Relaxed structures: F-43m LiAlSi(110) on P3m1 CuScS2(11-20)

3 cells of LiAlSi(110) on 2 of CuScS2(11-20), with [001] along [0001]; the film is strained by +2.9% and +1.2% in the plane and −0.6% along its normal. The learned potential PET-MAD placed the film on the substrate, for up to three pairs of terminations. DFT then relaxed up to 6 Å on each side of the interface, with the rest of the substrate held and the rest of the film rigid, and the same atoms of each slab alone.

The interface (33 Al, 24 Cu, 33 Li, 48 S, 24 Sc and 33 Si atoms), relaxed in r2SCAN+rVV10:
195
Lattice="5.9824 0 0 0 12.9028 0 0 0 57.6" pbc="T T F"
S 2.244 3.056 6.864
S 4.952 5.465 6.938
S 2.244 9.508 6.864
S 4.952 11.917 6.938
Sc 3.538 1.044 7.312
Sc 3.538 7.496 7.312
Cu 0.232 3.691 7.524
Cu 0.232 10.143 7.524
Sc 3.498 4.257 8.692
Sc 3.498 10.708 8.692
Cu 5.872 6.39 8.81
Cu 5.872 12.841 8.81
S 5.122 2.169 8.86
S 2.14 6.4 8.949
S 5.122 8.62 8.86
S 2.14 12.852 8.949
S 2.211 3.226 10.716
Cu 5.947 3.249 10.749
S 5.053 5.377 10.74
S 2.211 9.678 10.716
Cu 5.947 9.701 10.749
S 5.053 11.828 10.74
Sc 3.535 1.073 10.792
Sc 3.535 7.525 10.792
S 2.18 0 12.59
Cu 5.912 0 12.59
S 5.083 2.151 12.59
Sc 3.53 4.301 12.59
S 2.18 6.451 12.59
Cu 5.912 6.451 12.59
S 5.083 8.602 12.59
Sc 3.53 10.752 12.59
Sc 3.53 1.075 14.452
S 2.18 3.226 14.452
Cu 5.912 3.226 14.452
S 5.083 5.376 14.452
Sc 3.53 7.527 14.452
S 2.18 9.677 14.452
Cu 5.912 9.677 14.452
S 5.083 11.828 14.452
S 2.18 0 16.314
Cu 5.912 0 16.314
S 5.083 2.151 16.314
Sc 3.53 4.301 16.314
S 2.18 6.451 16.314
Cu 5.912 6.451 16.314
S 5.083 8.602 16.314
Sc 3.53 10.752 16.314
Sc 3.53 1.075 18.177
S 2.18 3.226 18.177
Cu 5.912 3.226 18.177
S 5.083 5.376 18.177
Sc 3.53 7.527 18.177
S 2.18 9.677 18.177
Cu 5.912 9.677 18.177
S 5.083 11.828 18.177
S 2.18 0 20.039
Cu 5.912 0 20.039
S 5.083 2.151 20.039
Sc 3.53 4.301 20.039
S 2.18 6.451 20.039
Cu 5.912 6.451 20.039
S 5.083 8.602 20.039
Sc 3.53 10.752 20.039
Sc 3.53 1.075 21.901
S 2.18 3.226 21.901
Cu 5.912 3.226 21.901
S 5.083 5.376 21.901
Sc 3.53 7.527 21.901
S 2.18 9.677 21.901
Cu 5.912 9.677 21.901
S 5.083 11.828 21.901
Cu 5.913 0.047 23.719
S 5.067 2.165 23.695
S 2.166 12.853 23.665
Sc 3.558 4.309 23.761
Cu 5.931 6.423 23.802
S 2.211 6.463 23.84
S 5.087 8.587 23.796
Sc 3.517 10.737 23.762
Sc 3.505 1.046 25.54
Cu 5.897 3.311 25.503
S 5.095 11.829 25.518
S 2.162 3.229 25.602
Cu 5.93 9.687 25.648
S 5.111 5.437 25.734
Sc 3.622 7.52 25.682
S 2.201 9.61 25.735
S 5.05 2.096 27.198
S 2.003 12.843 27.184
Sc 3.643 10.929 27.384
Sc 3.605 4.151 27.465
Cu 5.726 12.842 27.524
S 5.069 8.672 27.553
Li 1.348 2.178 27.75
S 2.14 6.356 27.818
Cu 0.079 5.335 27.956
Li 1.429 8.785 28.208
Li 1.631 12.832 29.517
Al 4.524 0.043 29.709
Si 3.19 2.372 29.712
Si 3.208 6.44 29.805
Al 4.809 4.414 29.929
Al 4.429 8.651 29.852
Si 3.031 10.69 29.909
Si 0.209 8.648 31.706
Si 0.162 0.077 31.755
Li 4.705 2.235 31.778
Al 1.712 2.261 31.755
Al 1.66 6.496 31.782
Li 4.686 10.804 31.825
Si 0.262 4.375 31.889
Li 4.781 6.495 31.891
Al 1.601 10.823 31.873
Li 1.686 0.09 33.834
Li 1.687 8.655 33.838
Al 4.672 8.666 33.844
Al 4.661 0.077 33.866
Si 3.181 2.212 33.887
Li 1.744 4.362 33.907
Al 4.668 4.361 33.897
Si 3.182 6.524 33.872
Si 3.164 10.82 33.907
Si 0.193 0.068 35.958
Al 1.687 2.218 35.958
Li 4.705 2.218 35.959
Si 0.193 4.369 35.958
Al 1.687 6.519 35.958
Li 4.705 6.519 35.959
Si 0.193 8.67 35.958
Al 1.687 10.82 35.958
Li 4.705 10.82 35.959
Li 1.714 0.068 38.036
Al 4.679 0.068 38.035
Si 3.184 2.218 38.035
Li 1.714 4.369 38.036
Al 4.679 4.369 38.035
Si 3.184 6.519 38.035
Li 1.714 8.67 38.036
Al 4.679 8.67 38.035
Si 3.184 10.82 38.035
Si 0.193 0.068 40.112
Al 1.687 2.218 40.112
Li 4.705 2.218 40.113
Si 0.193 4.369 40.112
Al 1.687 6.519 40.112
Li 4.705 6.519 40.113
Si 0.193 8.67 40.112
Al 1.687 10.82 40.112
Li 4.705 10.82 40.113
Li 1.714 0.068 42.19
Al 4.679 0.068 42.189
Si 3.184 2.218 42.189
Li 1.714 4.369 42.19
Al 4.679 4.369 42.189
Si 3.184 6.519 42.189
Li 1.714 8.67 42.19
Al 4.679 8.67 42.189
Si 3.184 10.82 42.189
Si 0.193 0.068 44.266
Al 1.687 2.218 44.266
Li 4.705 2.218 44.267
Si 0.193 4.369 44.266
Al 1.687 6.519 44.266
Li 4.705 6.519 44.267
Si 0.193 8.67 44.266
Al 1.687 10.82 44.266
Li 4.705 10.82 44.267
Li 1.713 0.072 46.324
Al 4.662 0.07 46.344
Si 3.173 2.223 46.312
Li 1.713 4.373 46.324
Al 4.662 4.371 46.344
Si 3.173 6.524 46.312
Li 1.713 8.674 46.324
Al 4.662 8.672 46.344
Si 3.173 10.825 46.312
Li 4.75 2.225 48.347
Li 4.75 6.526 48.347
Li 4.75 10.827 48.347
Si 0.254 0.074 48.422
Al 1.736 2.224 48.442
Si 0.254 4.375 48.422
Al 1.736 6.524 48.442
Si 0.254 8.676 48.422
Al 1.736 10.825 48.442
Al 4.283 0.075 49.987
Al 4.283 4.376 49.987
Al 4.283 8.677 49.987
Si 3.174 2.223 50.508
Si 3.174 6.524 50.508
Si 3.174 10.825 50.508
Li 1.573 0.074 50.783
Li 1.573 4.375 50.783
Li 1.573 8.676 50.783

The strained slab of F-43m LiAlSi(110) alone (33 Al, 33 Li and 33 Si atoms), relaxed in r2SCAN+rVV10:
99
Lattice="5.9824 0 0 0 12.9028 0 0 0 34.56" pbc="T T F"
Li 1.559 0.051 6.574
Li 1.56 4.351 6.574
Li 1.56 8.652 6.574
Si 3.146 2.202 6.865
Si 3.146 6.503 6.865
Si 3.146 10.803 6.865
Al 4.287 0.051 7.372
Al 4.287 4.352 7.372
Al 4.287 8.653 7.372
Si 0.232 0.051 8.945
Al 1.708 2.201 8.944
Si 0.232 4.351 8.945
Al 1.708 6.502 8.944
Si 0.232 8.652 8.945
Al 1.708 10.803 8.944
Li 4.74 2.201 9.047
Li 4.74 6.503 9.048
Li 4.74 10.803 9.048
Li 1.691 0.05 11.059
Al 4.642 0.05 11.054
Si 3.154 2.2 11.064
Li 1.691 4.351 11.059
Al 4.642 4.351 11.054
Si 3.154 6.501 11.064
Li 1.691 8.652 11.059
Al 4.642 8.652 11.054
Si 3.154 10.802 11.064
Si 0.171 0.049 13.128
Al 1.666 2.2 13.129
Li 4.684 2.199 13.129
Si 0.171 4.35 13.128
Al 1.666 6.501 13.129
Li 4.684 6.5 13.129
Si 0.171 8.651 13.128
Al 1.666 10.801 13.129
Li 4.684 10.801 13.129
Li 1.692 0.049 15.206
Al 4.657 0.049 15.206
Si 3.163 2.199 15.206
Li 1.692 4.35 15.206
Al 4.657 4.35 15.206
Si 3.163 6.5 15.206
Li 1.692 8.651 15.206
Al 4.657 8.651 15.206
Si 3.163 10.801 15.206
Si 0.171 0.049 17.283
Al 1.666 2.2 17.283
Li 4.684 2.199 17.284
Si 0.171 4.35 17.283
Al 1.666 6.501 17.283
Li 4.684 6.5 17.284
Si 0.171 8.651 17.283
Al 1.666 10.801 17.283
Li 4.684 10.801 17.284
Li 1.692 0.049 19.361
Al 4.657 0.049 19.36
Si 3.163 2.199 19.36
Li 1.692 4.35 19.361
Al 4.657 4.35 19.36
Si 3.163 6.5 19.36
Li 1.692 8.651 19.361
Al 4.657 8.651 19.36
Si 3.163 10.801 19.36
Si 0.171 0.049 21.437
Al 1.666 2.2 21.437
Li 4.684 2.199 21.438
Si 0.171 4.35 21.437
Al 1.666 6.501 21.437
Li 4.684 6.5 21.438
Si 0.171 8.651 21.437
Al 1.666 10.801 21.437
Li 4.684 10.801 21.438
Li 1.692 0.054 23.495
Al 4.64 0.051 23.515
Si 3.152 2.204 23.483
Li 1.692 4.354 23.495
Al 4.64 4.352 23.515
Si 3.152 6.505 23.483
Li 1.692 8.655 23.495
Al 4.64 8.653 23.515
Si 3.152 10.806 23.483
Li 4.728 2.206 25.518
Li 4.728 6.507 25.518
Li 4.728 10.808 25.518
Si 0.233 0.056 25.593
Al 1.715 2.205 25.612
Si 0.233 4.356 25.593
Al 1.715 6.506 25.612
Si 0.233 8.658 25.593
Al 1.715 10.806 25.612
Al 4.262 0.056 27.158
Al 4.262 4.357 27.158
Al 4.262 8.658 27.158
Si 3.153 2.204 27.679
Si 3.153 6.505 27.679
Si 3.153 10.806 27.679
Li 1.552 0.055 27.953
Li 1.552 4.356 27.953
Li 1.552 8.657 27.953
